Relaxed surfaces of AgCu3Lu4 (Im-3m)

Miller indices refer to the conventional cell with roughly a = 6.8 Å. A slab's termination, or an adsorbate's site, needn't be the most stable one. Unless it was free, the lattice is the bulk crystal's, which may come from another functional.

A (110) slab (3 Ag, 9 Cu and 12 Lu atoms), relaxed in r2SCAN with the first 8 atoms held:
24
Lattice="5.9107 0 0 -1.9702 5.5727 0 0 0 27.3052" pbc="T T F"
Lu 0.985 1.393 12.446
Cu 3.94 1.393 12.446
Cu 0 4.179 12.446
Lu 2.955 4.179 12.446
Ag 0 0 14.859
Lu 2.955 0 14.859
Lu -0.985 2.786 14.859
Cu 1.97 2.786 14.859
Lu 0.966 1.366 7.564
Lu 2.975 4.207 7.564
Cu 3.948 1.388 7.871
Cu -0.008 4.185 7.871
Cu 0 0 9.886
Ag 1.97 2.786 9.926
Lu 2.955 0 10.061
Lu -0.985 2.786 10.061
Lu 1.005 1.421 17.267
Lu 2.936 4.152 17.267
Cu 3.987 1.36 17.355
Cu -0.046 4.212 17.355
Cu 0 0 19.388
Lu 2.955 0 19.655
Lu -0.985 2.786 19.655
Ag 1.97 2.786 19.682

A (211) slab (4 Ag, 12 Cu and 16 Lu atoms), relaxed in r2SCAN:
32
Lattice="5.9107 0 0 0 9.6521 0 0 0 26.3853" pbc="T T F"
Lu 3.207 2.554 7.68
Cu 0.313 2.457 8.12
Ag 4.086 0.168 9.03
Lu 1.167 4.954 8.991
Lu 1.137 9.566 9.012
Cu 4.063 4.577 9.307
Cu 2.068 2.458 10.204
Lu 4.695 7.219 10.261
Lu 5.034 2.357 10.543
Cu 1.738 7.262 10.616
Ag 5.897 4.924 11.69
Cu 0.014 9.429 11.657
Lu 2.929 0.004 11.799
Lu 2.931 4.798 11.882
Cu 3.934 7.259 13.007
Lu 1.052 2.406 13.168
Lu 0.918 7.232 13.217
Cu 3.947 2.433 13.378
Lu 4.95 9.624 14.504
Lu 4.952 4.83 14.587
Ag 1.983 0.098 14.695
Cu 1.957 4.603 14.729
Cu 0.232 2.436 15.77
Lu 2.847 7.183 15.842
Lu 3.186 2.393 16.125
Cu 5.813 7.284 16.182
Cu 3.818 9.403 17.078
Lu 0.803 0.128 17.394
Lu 0.833 4.74 17.373
Ag 3.795 4.994 17.355
Cu 1.657 7.283 18.265
Lu 4.674 7.38 18.706

A (321) slab (6 Ag, 18 Cu and 24 Lu atoms), relaxed in r2SCAN with the first 16 atoms held:
48
Lattice="5.9107 0 0 -1.9702 14.7439 0 0 0 25.2725" pbc="T T F"
Lu 0.985 3.686 11.268
Cu 3.94 3.686 11.268
Cu 0 11.058 11.268
Lu 2.955 11.058 11.268
Cu 1.97 1.053 12.18
Lu 4.926 1.053 12.18
Lu 0.985 8.425 12.18
Ag 3.94 8.425 12.18
Cu 1.97 5.792 13.092
Lu 4.926 5.792 13.092
Lu 0.985 13.164 13.092
Cu 3.94 13.164 13.092
Ag 0 3.159 14.004
Lu 2.955 3.159 14.004
Lu -0.985 10.531 14.004
Cu 1.97 10.531 14.004
Lu 1.115 7.08 7.726
Lu 3.226 14.362 7.688
Cu 4.13 6.651 7.998
Cu 0.225 13.988 7.996
Ag 2.104 4.386 8.501
Lu 1.117 11.425 8.505
Lu 5.067 4.11 8.565
Cu 4.076 11.818 8.76
Lu 2.845 1.608 9.404
Lu -1.132 9.015 9.353
Cu -0.147 1.546 9.602
Cu 1.78 8.93 9.615
Cu 0.007 6.374 10.209
Ag 2.049 13.691 10.245
Lu 2.97 6.285 10.404
Lu -0.908 13.691 10.451
Lu 0.941 0.502 14.834
Lu 2.858 7.884 14.902
Cu -0.129 7.878 14.992
Cu 3.905 0.575 15.061
Cu 4.117 5.321 15.671
Lu 2.976 12.627 15.834
Lu 1.118 5.238 15.872
Ag 0.027 12.655 15.896
Cu 1.841 2.461 16.485
Cu 3.913 9.817 16.476
Lu 0.899 10.006 16.699
Lu 4.766 2.785 16.789
Cu 5.697 0.237 17.235
Lu 4.807 7.237 17.533
Lu 2.802 0.085 17.593
Ag 1.866 7.48 17.61

A (111) slab (6 Ag, 18 Cu and 24 Lu atoms), relaxed in r2SCAN with the first 20 atoms held:
48
Lattice="9.6521 0 0 4.8261 8.359 0 0 0 27.0614" pbc="T T F"
Cu 2.413 1.393 11.56
Cu 7.239 1.393 11.56
Cu 4.826 5.573 11.56
Ag 9.652 5.573 11.56
Lu 4.826 2.786 12.546
Lu 9.652 2.786 12.546
Lu 7.239 6.966 12.546
Lu 12.065 6.966 12.546
Ag 0 0 13.531
Cu 4.826 0 13.531
Cu 2.413 4.179 13.531
Cu 7.239 4.179 13.531
Lu 2.413 1.393 14.516
Lu 7.239 1.393 14.516
Lu 4.826 5.573 14.516
Lu 9.652 5.573 14.516
Ag 4.826 2.786 15.501
Cu 9.652 2.786 15.501
Cu 7.239 6.966 15.501
Cu 12.065 6.966 15.501
Ag 0.045 0.026 7.735
Cu 7.277 4.201 8.106
Lu 7.238 1.35 8.649
Lu 4.788 5.593 8.649
Lu 9.701 5.601 8.621
Lu 2.424 1.399 8.702
Ag 4.853 2.802 9.492
Cu 9.612 2.829 9.599
Cu 7.256 6.91 9.599
Cu 12.044 6.953 9.715
Lu 0.01 0.006 10.561
Lu 4.819 0.02 10.633
Lu 2.427 4.164 10.633
Lu 7.225 4.172 10.662
Lu 12.005 4.212 16.427
Lu 9.65 8.291 16.427
Lu 14.474 8.356 16.423
Lu 7.298 4.214 16.469
Cu 2.462 1.422 17.441
Cu 7.203 1.398 17.372
Cu 4.812 5.539 17.372
Ag 9.677 5.587 17.888
Lu 9.655 2.585 18.38
Lu 7.066 7.069 18.38
Lu 12.245 7.07 18.427
Lu 4.829 2.788 18.463
Cu 11.985 4.203 18.991
Cu 9.633 8.277 18.991
